Relaxed structures: Fm-3m Pt(110) on I41/amd YSi2(103)

7 cells of Pt(110) on 2 of YSi2(103), with [001] along [010]; the film is strained by +0.4% and −3.5% in the plane and +2.4% along its normal. The learned potential PET-MAD placed the film on the substrate, for up to three pairs of terminations. DFT then relaxed up to 6 Å on each side of the interface, with the rest of the substrate held and the rest of the film rigid, and the same atoms of each slab alone.

The interface (Pt63Si32Y16), relaxed in r2SCAN+rVV10:
111
Lattice="3.9527 0 0 0 18.8037 0 0 0 38.4" pbc="T T F"
Si 3.946 4.581 7.245
Si 1.97 13.983 7.245
Si 0 8.677 7.807
Si 1.976 18.079 7.807
Y 1.972 2.514 8.09
Y 3.949 11.915 8.09
Si 0.002 0.244 8.641
Si 1.978 9.646 8.641
Y 1.97 6.438 8.704
Y 3.947 15.84 8.704
Si 3.95 4.231 9.505
Si 1.974 13.633 9.505
Si 3.947 1.964 10.269
Si 1.971 11.366 10.269
Si 3.95 5.987 11.037
Y 3.95 9.13 11.018
Si 1.974 15.389 11.037
Y 1.974 18.532 11.018
Y 1.974 3.791 11.816
Si 1.974 6.949 11.78
Y 3.951 13.193 11.816
Si 3.95 16.351 11.78
Si 0 1.563 12.537
Si 1.976 10.965 12.537
Si 1.976 8.747 13.281
Si 0 18.149 13.281
Si 0.025 3.427 13.943
Y 3.903 6.554 13.985
Si 1.927 12.759 14.073
Y 2.009 15.943 14.058
Y 2.054 1.239 14.733
Si 2.002 4.34 14.767
Y 3.897 10.555 14.841
Si 3.898 13.744 14.927
Si 1.801 8.364 15.598
Si 0.169 17.821 15.592
Si 1.854 6.074 16.316
Si 0.032 15.565 16.448
Si 0.172 0.966 16.94
Y 0.057 3.861 16.87
Y 1.88 13.252 17.081
Si 1.651 10.243 17.355
Y 3.558 7.774 17.822
Y 2.273 17.641 17.834
Si 3.528 15.168 18.836
Si 2.573 2.107 18.979
Si 3.373 10.633 19.051
Si 3.01 5.175 19.204
Pt 0.581 0.849 19.294
Pt 1.34 9.122 19.572
Pt 1.363 11.846 19.579
Pt 1.009 3.71 19.709
Pt 1.143 6.44 19.819
Pt 1.523 14.428 19.761
Pt 0.548 17.028 19.854
Pt 2.6 18.512 20.977
Pt 3.154 7.774 21.207
Pt 3.361 13.115 21.185
Pt 3.007 2.34 21.306
Pt 3.205 10.443 21.387
Pt 3.128 5.042 21.506
Pt 2.981 15.79 21.554
Pt 0.986 1.019 22.659
Pt 1.168 9.088 22.714
Pt 1.22 11.781 22.733
Pt 0.985 17.178 22.744
Pt 1.119 3.693 22.812
Pt 1.144 6.425 22.782
Pt 1.113 14.446 22.812
Pt 3.11 7.76 24.139
Pt 3.119 13.114 24.144
Pt 3.01 18.505 24.081
Pt 3.082 2.361 24.175
Pt 3.101 5.065 24.235
Pt 3.121 10.434 24.197
Pt 3.069 15.819 24.253
Pt 1.116 1.035 25.602
Pt 1.116 3.721 25.602
Pt 1.116 6.408 25.602
Pt 1.116 9.094 25.602
Pt 1.116 11.78 25.602
Pt 1.116 14.466 25.602
Pt 1.116 17.153 25.602
Pt 3.091 2.377 27.002
Pt 3.091 5.063 27.002
Pt 3.091 7.75 27.002
Pt 3.091 10.436 27.002
Pt 3.091 13.122 27.002
Pt 3.091 15.808 27.002
Pt 3.091 18.494 27.002
Pt 1.115 1.032 28.421
Pt 1.115 3.719 28.421
Pt 1.115 6.405 28.421
Pt 1.115 9.091 28.421
Pt 1.115 11.777 28.421
Pt 1.115 14.464 28.421
Pt 1.115 17.15 28.421
Pt 3.095 2.372 29.928
Pt 3.095 5.058 29.928
Pt 3.095 7.744 29.928
Pt 3.095 10.43 29.928
Pt 3.095 13.117 29.928
Pt 3.095 15.803 29.928
Pt 3.095 18.489 29.928
Pt 1.119 1.027 31.152
Pt 1.119 3.713 31.152
Pt 1.119 6.4 31.152
Pt 1.119 9.086 31.152
Pt 1.119 11.772 31.152
Pt 1.119 14.458 31.152
Pt 1.119 17.145 31.152

The strained slab of Fm-3m Pt(110) alone (Pt63), relaxed in r2SCAN+rVV10:
63
Lattice="3.9527 0 0 0 18.8037 0 0 0 25.6" pbc="T T F"
Pt 1.107 1.034 7.286
Pt 1.107 3.72 7.286
Pt 1.107 6.406 7.286
Pt 1.107 9.092 7.286
Pt 1.107 11.779 7.286
Pt 1.107 14.465 7.286
Pt 1.107 17.151 7.286
Pt 3.083 2.378 8.501
Pt 3.083 5.064 8.501
Pt 3.083 7.75 8.501
Pt 3.083 10.436 8.501
Pt 3.083 13.122 8.501
Pt 3.083 15.809 8.501
Pt 3.083 18.495 8.501
Pt 1.106 1.036 10.003
Pt 1.106 3.722 10.003
Pt 1.106 6.408 10.003
Pt 1.106 9.094 10.003
Pt 1.106 11.781 10.003
Pt 1.106 14.467 10.003
Pt 1.106 17.153 10.003
Pt 3.082 2.38 11.391
Pt 3.082 5.066 11.391
Pt 3.082 7.753 11.391
Pt 3.082 10.439 11.391
Pt 3.082 13.125 11.391
Pt 3.082 15.811 11.391
Pt 3.082 18.497 11.391
Pt 1.105 1.038 12.807
Pt 1.105 3.724 12.807
Pt 1.105 6.41 12.807
Pt 1.105 9.097 12.807
Pt 1.105 11.783 12.807
Pt 1.105 14.469 12.807
Pt 1.105 17.155 12.807
Pt 3.081 2.38 14.206
Pt 3.081 5.066 14.206
Pt 3.081 7.752 14.206
Pt 3.081 10.438 14.206
Pt 3.081 13.124 14.206
Pt 3.081 15.811 14.206
Pt 3.081 18.497 14.206
Pt 1.105 1.035 15.625
Pt 1.105 3.721 15.625
Pt 1.105 6.407 15.625
Pt 1.105 9.094 15.625
Pt 1.105 11.78 15.625
Pt 1.105 14.466 15.625
Pt 1.105 17.152 15.625
Pt 3.084 2.374 17.132
Pt 3.084 5.06 17.132
Pt 3.084 7.747 17.132
Pt 3.084 10.433 17.132
Pt 3.084 13.119 17.132
Pt 3.084 15.805 17.132
Pt 3.084 18.492 17.132
Pt 1.109 1.03 18.356
Pt 1.109 3.716 18.356
Pt 1.109 6.402 18.356
Pt 1.109 9.088 18.356
Pt 1.109 11.774 18.356
Pt 1.109 14.461 18.356
Pt 1.109 17.147 18.356
